Relaxed point defects in WSi2 (I4/mmm)

Each is one defect in a periodic cell, named by the atoms that it adds and removes. Nearby atoms may have rearranged, and its site needn't be the most stable one. Unless it was free, the lattice is the bulk crystal's, which may come from another functional.

One interstitial Be atom (BeSi54W27), relaxed in r2SCAN with the lattice free:
82
Lattice="-9.6789 0 0 4.8395 4.8395 11.7054 0 19.3578 23.4109" pbc="T T T"
W -8.046 1.634 3.911
W -4.839 1.617 3.907
W -1.633 1.634 3.911
Si -6.427 3.224 5.211
Si -3.251 3.224 5.211
Si 0 3.224 5.205
Si -8.06 4.836 6.519
Si -4.839 4.845 6.521
Si -1.619 4.836 6.519
W 0 3.224 7.799
Si -4.839 4.844 9.095
Si -1.611 4.843 9.08
Si 1.611 4.843 9.08
Si -6.447 6.448 10.409
Si -3.232 6.448 10.409
Si 0 6.476 10.387
W -1.591 4.857 11.688
W 1.591 4.857 11.688
W -8.072 8.064 11.692
W -4.839 8.064 11.703
W -1.607 8.064 11.692
Si -3.199 6.471 12.974
Si 0 6.463 12.987
Si 3.199 6.471 12.974
Si -6.479 9.657 12.974
Si -3.199 9.657 12.974
Si 0 9.665 12.987
Si -4.839 8.064 14.317
Si -1.601 8.064 14.317
Si 1.601 8.064 14.317
Si -8.086 11.263 14.33
Si -1.593 11.263 14.33
Si -4.839 11.016 14.372
W -3.206 9.655 15.616
W 0 9.671 15.612
W 3.207 9.655 15.616
Si -4.839 11.29 16.898
Si -1.616 11.296 16.895
Si 1.616 11.296 16.895
Si -6.459 12.903 18.209
Si -3.22 12.903 18.209
Si 0 12.903 18.218
W -4.839 11.293 19.491
W -1.612 11.291 19.505
W 1.612 11.291 19.505
W -4.839 14.514 19.491
W -1.612 14.515 19.505
W 1.612 14.515 19.505
Si -3.219 12.903 20.782
Si 0 12.903 20.791
Si 3.219 12.903 20.782
Si -6.451 16.124 20.785
Si -3.228 16.124 20.785
Si 0 16.124 20.801
Si -4.839 14.491 22.093
Si -1.608 14.519 22.115
Si 1.608 14.519 22.115
Si -8.066 17.743 22.112
Si -4.839 17.743 22.099
Si -1.613 17.743 22.112
W -6.43 16.11 23.393
W -3.249 16.11 23.393
W 0 16.131 23.434
W 0 19.354 23.434
Si -1.887 17.743 24.637
Si 1.887 17.743 24.637
Si -4.839 17.743 24.692
Be 0 17.743 25.357
Si -6.432 19.383 26.036
Si -3.246 19.383 26.036
Si 0 19.63 26.078
W -4.839 17.743 27.307
W -1.611 17.743 27.281
W 1.612 17.743 27.281
Si -3.224 19.35 28.6
Si 0 19.356 28.603
Si 3.224 19.35 28.6
Si -4.839 20.962 29.932
Si -1.619 20.971 29.93
Si 1.619 20.971 29.93
W -3.229 22.582 31.224
W 3.229 22.582 31.224
